Relaxed structures: P21/c HfO2(10-1) on P21/m TiS3(001)

1 cell of HfO2(10-1) on 2 of TiS3(001), with [010] along [100]; the film is strained by +1.6% and −3.5% in the plane and +1.6% along its normal. The learned potential PET-MAD placed the film on the substrate, for up to three pairs of terminations. DFT then relaxed up to 6 Å on each side of the interface, with the rest of the substrate held and the rest of the film rigid, and the same atoms of each slab alone.

The interface (20 Hf, 40 O, 36 S and 12 Ti atoms), relaxed in r2SCAN+rVV10:
108
Lattice="0 4.9879 0 -6.8057 0 0 0 0 60.48" pbc="T T F"
S -5.961 1.92 7.786
S -2.558 1.92 7.786
S -5.95 4.876 7.782
S -2.547 4.876 7.782
Ti -4.253 0.905 9.282
Ti -0.851 0.905 9.282
S -4.253 3.399 10.182
S -0.85 3.399 10.182
S -5.954 0.9 11.046
S -2.551 0.9 11.046
Ti -5.955 3.394 11.942
Ti -2.552 3.394 11.942
S -4.253 2.369 13.431
S -0.851 2.369 13.431
S -4.253 4.398 13.458
S -0.851 4.398 13.458
S -5.955 1.03 16.492
S -2.552 1.03 16.492
S -5.955 3.06 16.519
S -2.552 3.06 16.519
Ti -4.253 2.034 18.008
Ti -0.851 2.034 18.008
S -4.253 4.532 18.906
S -0.851 4.532 18.906
S -5.955 2.034 19.781
S -2.552 2.034 19.781
Ti -5.955 4.531 20.679
Ti -2.552 4.531 20.679
S -4.253 0.547 22.195
S -0.851 0.547 22.195
S -4.253 3.506 22.167
S -0.851 3.506 22.167
S -5.955 2.167 25.229
S -2.552 2.167 25.229
S -5.955 4.196 25.256
S -2.552 4.196 25.256
Ti -4.253 3.171 26.745
Ti -0.851 3.171 26.745
S -4.262 0.69 27.631
S -0.843 0.673 27.646
S -5.952 3.165 28.519
S -2.554 3.167 28.51
Ti -5.936 0.669 29.42
Ti -2.568 0.678 29.399
S -4.224 4.556 30.77
S -0.866 1.695 30.913
S -0.869 4.649 30.896
S -4.257 1.583 31.038
O -5.783 3.348 32.879
Hf -0.794 2.768 33.623
O -2.768 3.806 33.639
O -2.415 1.403 33.853
Hf -4.325 2.522 34.011
O -6.238 1.433 34.35
O -0.633 4.04 35.076
Hf -2.579 4.958 35.349
O -4.613 3.861 35.556
O -4.147 1.343 35.858
Hf -6.112 0.333 36.036
O -1.209 1.135 36.446
O -2.457 3.608 36.948
Hf -4.331 2.835 37.475
O -6.361 3.857 37.635
O -5.883 1.414 37.855
Hf -1.111 2.457 37.986
O -3.018 1.73 38.572
O -4.202 4.219 38.926
Hf -6.127 4.933 39.476
O -1.345 3.905 39.634
O -0.839 1.366 39.862
Hf -2.862 0.339 40.021
O -4.788 1.051 40.573
O -5.973 3.541 40.927
Hf -1.09 2.834 41.482
O -3.109 3.86 41.643
O -2.612 1.412 41.866
Hf -4.634 2.438 42.026
O -6.557 1.73 42.583
O -0.935 4.219 42.937
Hf -2.86 4.933 43.487
O -4.884 3.905 43.645
O -4.378 1.366 43.873
Hf -6.401 0.339 44.033
O -1.521 1.051 44.584
O -2.706 3.541 44.938
Hf -4.628 2.834 45.493
O -6.648 3.86 45.655
O -6.151 1.412 45.877
Hf -1.367 2.438 46.037
O -3.29 1.73 46.594
O -4.474 4.219 46.948
Hf -6.376 4.949 47.532
O -1.609 3.906 47.658
O -1.131 1.36 47.878
Hf -3.162 0.341 48.052
O -5.029 1.113 48.586
O -6.278 3.621 49.069
Hf -1.385 2.825 49.464
O -3.352 3.84 49.662
O -2.865 1.366 49.983
Hf -4.905 2.475 50.188
O -0.057 1.563 50.468
O -1.249 3.939 51.118
Hf -3.162 0.041 51.533
O -5.053 3.909 51.71
Hf -6.711 0.257 51.875
O -4.712 1.324 51.884
O -1.677 0.701 52.757

The strained slab of P21/c HfO2(10-1) alone (20 Hf and 40 O atoms), relaxed in r2SCAN+rVV10:
60
Lattice="0 4.9879 0 -6.8057 0 0 0 0 33.6" pbc="T T F"
O -5.811 3.173 6.808
Hf -0.779 2.724 7.677
O -2.762 3.774 7.68
O -2.428 1.373 7.848
Hf -4.331 2.503 8.025
O -6.242 1.427 8.453
O -0.613 4.017 9.097
Hf -2.576 4.935 9.37
O -4.617 3.83 9.574
O -4.131 1.313 9.894
Hf -6.098 0.299 10.094
O -1.208 1.096 10.489
O -2.452 3.576 10.971
Hf -4.319 2.803 11.507
O -6.355 3.821 11.676
O -5.874 1.383 11.898
Hf -1.109 2.424 12.022
O -3.013 1.698 12.61
O -4.197 4.186 12.964
Hf -6.122 4.901 13.514
O -1.34 3.872 13.672
O -0.834 1.333 13.9
Hf -2.857 0.307 14.06
O -4.783 1.019 14.611
O -5.968 3.509 14.965
Hf -1.085 2.802 15.52
O -3.104 3.828 15.681
O -2.607 1.38 15.904
Hf -4.629 2.405 16.064
O -6.552 1.698 16.621
O -0.93 4.186 16.975
Hf -2.855 4.901 17.526
O -4.879 3.872 17.684
O -4.373 1.333 17.911
Hf -6.396 0.307 18.071
O -1.516 1.019 18.623
O -2.701 3.509 18.976
Hf -4.624 2.802 19.532
O -6.643 3.828 19.693
O -6.146 1.38 19.915
Hf -1.363 2.405 20.075
O -3.285 1.698 20.632
O -4.469 4.186 20.987
Hf -6.371 4.916 21.571
O -1.604 3.874 21.696
O -1.126 1.328 21.916
Hf -3.157 0.308 22.09
O -5.024 1.081 22.624
O -6.273 3.589 23.107
Hf -1.38 2.793 23.502
O -3.347 3.808 23.7
O -2.86 1.334 24.021
Hf -4.901 2.443 24.226
O -0.052 1.53 24.507
O -1.244 3.907 25.157
Hf -3.157 0.009 25.571
O -5.048 3.877 25.748
Hf -6.706 0.224 25.913
O -4.707 1.292 25.922
O -1.673 0.669 26.795
